Relaxed structures: Pm-3m TiRu(100) on I41md NbP(001)

5 cells of TiRu(100) on 4 of NbP(001), with [02-1] along [010]; the film is strained by −2.6% and −2.6% in the plane and +1.1% along its normal. The learned potential PET-MAD placed the film on the substrate, for up to three pairs of terminations. DFT then relaxed up to 6 Å on each side of the interface, with the rest of the substrate held and the rest of the film rigid, and the same atoms of each slab alone.

The interface (20 Nb, 20 P, 20 Ru and 20 Ti atoms), relaxed in r2SCAN+rVV10:
80
Lattice="6.6686 0 0 0 6.6686 0 0 0 38.4" pbc="T T F"
P 1.668 1.659 6.702
P 5.002 1.659 6.702
P 1.668 4.993 6.702
P 5.002 4.993 6.702
Nb 0.003 3.326 7.585
Nb 3.338 3.326 7.585
Nb 0.003 6.66 7.585
Nb 3.338 6.66 7.585
P 0.002 1.66 9.522
P 3.336 1.66 9.522
P 0.002 4.994 9.522
P 3.336 4.994 9.522
Nb 1.668 3.328 10.487
Nb 5.003 3.328 10.487
Nb 1.668 6.662 10.487
Nb 5.003 6.662 10.487
P 0 0 12.377
P 3.334 0 12.377
P 0 3.334 12.377
P 3.334 3.334 12.377
Nb 1.667 1.667 13.32
Nb 5.002 1.667 13.32
Nb 1.667 5.002 13.32
Nb 5.002 5.002 13.32
P 1.671 0.019 15.228
P 5.005 0.014 15.22
P 1.677 3.329 15.23
P 5.007 3.333 15.221
Nb 0.01 1.672 16.186
Nb 3.339 1.678 16.194
Nb 0.01 5.008 16.16
Nb 3.333 5.017 16.167
P 5.003 5.025 18.036
P 5.015 1.686 18.081
P 1.67 5.038 18.084
P 1.678 1.677 18.188
Nb 3.414 0.052 19.037
Nb 6.628 3.338 18.965
Nb 3.317 3.434 19.003
Nb 0.01 6.625 19.015
Ru 1.608 1.58 20.916
Ru 4.391 2.829 21.123
Ru 0.315 4.378 21.133
Ru 2.948 5.419 21.087
Ru 5.504 0.255 21.168
Ti 3.585 0.864 22.507
Ti 6.32 2.268 22.506
Ti 2.315 3.539 22.5
Ti 4.956 4.9 22.541
Ti 0.941 6.269 22.498
Ru 1.625 1.573 24.101
Ru 4.291 2.895 24.143
Ru 0.3 4.24 24.147
Ru 2.948 5.569 24.138
Ru 5.627 0.246 24.151
Ti 3.626 0.907 25.646
Ti 6.293 2.242 25.646
Ti 2.292 3.574 25.647
Ti 4.959 4.909 25.648
Ti 0.956 6.243 25.646
Ru 5.626 0.241 27.222
Ru 1.625 1.575 27.222
Ru 4.293 2.909 27.222
Ru 0.291 4.242 27.222
Ru 2.959 5.576 27.222
Ti 3.626 0.91 28.759
Ti 6.293 2.244 28.759
Ti 2.292 3.578 28.759
Ti 4.959 4.911 28.759
Ti 0.958 6.245 28.759
Ru 5.625 0.239 30.342
Ru 1.624 1.573 30.342
Ru 4.291 2.906 30.342
Ru 0.29 4.24 30.342
Ru 2.957 5.574 30.342
Ti 3.623 0.91 31.827
Ti 6.29 2.244 31.827
Ti 2.289 3.577 31.827
Ti 4.957 4.911 31.827
Ti 0.955 6.245 31.827

The strained slab of Pm-3m TiRu(100) alone (20 Ru and 20 Ti atoms), relaxed in r2SCAN+rVV10:
40
Lattice="6.6686 0 0 0 6.6686 0 0 0 24" pbc="T T F"
Ru 5.644 0.299 6.664
Ru 1.643 1.633 6.664
Ru 4.311 2.967 6.664
Ru 0.309 4.301 6.664
Ru 2.977 5.634 6.664
Ti 3.643 0.966 7.972
Ti 6.311 2.3 7.972
Ti 2.31 3.634 7.972
Ti 4.977 4.968 7.972
Ti 0.976 6.301 7.972
Ru 5.644 0.3 9.619
Ru 1.643 1.633 9.619
Ru 4.311 2.967 9.619
Ru 0.309 4.301 9.619
Ru 2.977 5.635 9.619
Ti 3.644 0.967 11.103
Ti 6.311 2.3 11.103
Ti 2.31 3.634 11.103
Ti 4.977 4.968 11.103
Ti 0.976 6.302 11.103
Ru 5.644 0.3 12.687
Ru 1.643 1.633 12.687
Ru 4.311 2.967 12.687
Ru 0.309 4.301 12.687
Ru 2.977 5.635 12.687
Ti 3.644 0.969 14.224
Ti 6.311 2.303 14.224
Ti 2.31 3.636 14.224
Ti 4.977 4.97 14.224
Ti 0.976 6.304 14.224
Ru 5.643 0.297 15.807
Ru 1.642 1.631 15.807
Ru 4.309 2.965 15.807
Ru 0.308 4.299 15.807
Ru 2.975 5.632 15.807
Ti 3.641 0.969 17.292
Ti 6.308 2.302 17.292
Ti 2.307 3.636 17.292
Ti 4.975 4.97 17.292
Ti 0.974 6.303 17.292

The interface (20 Nb, 20 P, 20 Ru and 20 Ti atoms), relaxed in r2SCAN+rVV10:
80
Lattice="6.6686 0 0 0 6.6686 0 0 0 38.4" pbc="T T F"
P 1.668 1.659 6.729
P 5.002 1.659 6.729
P 1.668 4.993 6.729
P 5.002 4.993 6.729
Nb 0.003 3.326 7.612
Nb 3.338 3.326 7.612
Nb 0.003 6.66 7.612
Nb 3.338 6.66 7.612
P 0.002 1.66 9.549
P 3.336 1.66 9.549
P 0.002 4.994 9.549
P 3.336 4.994 9.549
Nb 1.668 3.328 10.514
Nb 5.003 3.328 10.514
Nb 1.668 6.662 10.514
Nb 5.003 6.662 10.514
P 0 0 12.405
P 3.334 0 12.405
P 0 3.334 12.405
P 3.334 3.334 12.405
Nb 1.667 1.667 13.347
Nb 5.002 1.667 13.347
Nb 1.667 5.002 13.347
Nb 5.002 5.002 13.347
P 1.664 3.333 15.247
P 5.002 3.336 15.247
P 5 0.001 15.251
P 1.666 6.668 15.251
Nb 0 1.675 16.209
Nb 3.337 1.674 16.205
Nb 3.329 4.994 16.205
Nb 6.665 4.994 16.209
P 1.663 1.698 18.127
P 5.013 1.692 18.134
P 1.652 4.975 18.132
P 5.002 4.972 18.127
Nb -0.001 0 18.9
Nb 3.332 -0.001 18.877
Nb 3.332 3.334 18.969
Nb 6.666 3.334 19.046
Ti 5.707 1.411 20.986
Ti 1.878 2.344 20.99
Ti 4.777 4.324 20.991
Ti 0.945 5.255 20.99
Ti 3.325 6.668 21.35
Ru 6.66 3.333 22.498
Ru 1.276 0.642 22.679
Ru 3.969 2.048 22.656
Ru 2.682 4.619 22.656
Ru 5.375 6.025 22.68
Ti 5.976 1.35 24.181
Ti 1.975 2.653 24.177
Ti 4.675 4.013 24.177
Ti 0.674 5.316 24.182
Ti 3.325 6.667 24.261
Ru 1.316 0.663 25.74
Ru 3.988 2.007 25.736
Ru 6.659 3.333 25.721
Ru 2.661 4.659 25.736
Ru 5.333 6.002 25.74
Ti 5.992 1.332 27.312
Ti 1.991 2.666 27.312
Ti 4.658 4 27.312
Ti 0.657 5.334 27.312
Ti 3.324 6.667 27.312
Ru 1.325 0.665 28.798
Ru 3.992 1.998 28.798
Ru 6.659 3.332 28.798
Ru 2.658 4.666 28.798
Ru 5.326 6 28.798
Ti 5.991 1.33 30.443
Ti 1.99 2.663 30.443
Ti 4.657 3.997 30.443
Ti 0.656 5.331 30.443
Ti 3.324 6.665 30.443
Ru 1.325 0.664 31.726
Ru 3.992 1.998 31.726
Ru 6.66 3.332 31.726
Ru 2.658 4.665 31.726
Ru 5.326 5.999 31.726

The strained slab of Pm-3m TiRu(100) alone (20 Ru and 20 Ti atoms), relaxed in r2SCAN+rVV10:
40
Lattice="6.6686 0 0 0 6.6686 0 0 0 24" pbc="T T F"
Ti 5.977 1.329 6.696
Ti 1.976 2.662 6.696
Ti 4.643 3.996 6.696
Ti 0.642 5.33 6.696
Ti 3.309 6.663 6.696
Ru 1.309 0.662 8.139
Ru 3.976 1.996 8.139
Ru 6.644 3.329 8.139
Ru 2.642 4.663 8.139
Ru 5.31 5.997 8.139
Ti 5.977 1.329 9.764
Ti 1.976 2.663 9.764
Ti 4.643 3.997 9.764
Ti 0.642 5.33 9.764
Ti 3.309 6.664 9.764
Ru 1.309 0.662 11.279
Ru 3.976 1.996 11.279
Ru 6.644 3.33 11.279
Ru 2.643 4.663 11.279
Ru 5.31 5.997 11.279
Ti 5.977 1.329 12.873
Ti 1.976 2.663 12.873
Ti 4.643 3.997 12.873
Ti 0.642 5.33 12.873
Ti 3.309 6.664 12.873
Ru 1.309 0.661 14.359
Ru 3.977 1.995 14.359
Ru 6.644 3.329 14.359
Ru 2.643 4.663 14.359
Ru 5.311 5.996 14.359
Ti 5.976 1.327 16.004
Ti 1.975 2.66 16.004
Ti 4.642 3.994 16.004
Ti 0.641 5.328 16.004
Ti 3.309 6.662 16.004
Ru 1.31 0.661 17.287
Ru 3.977 1.994 17.287
Ru 6.644 3.328 17.287
Ru 2.643 4.662 17.287
Ru 5.311 5.996 17.287
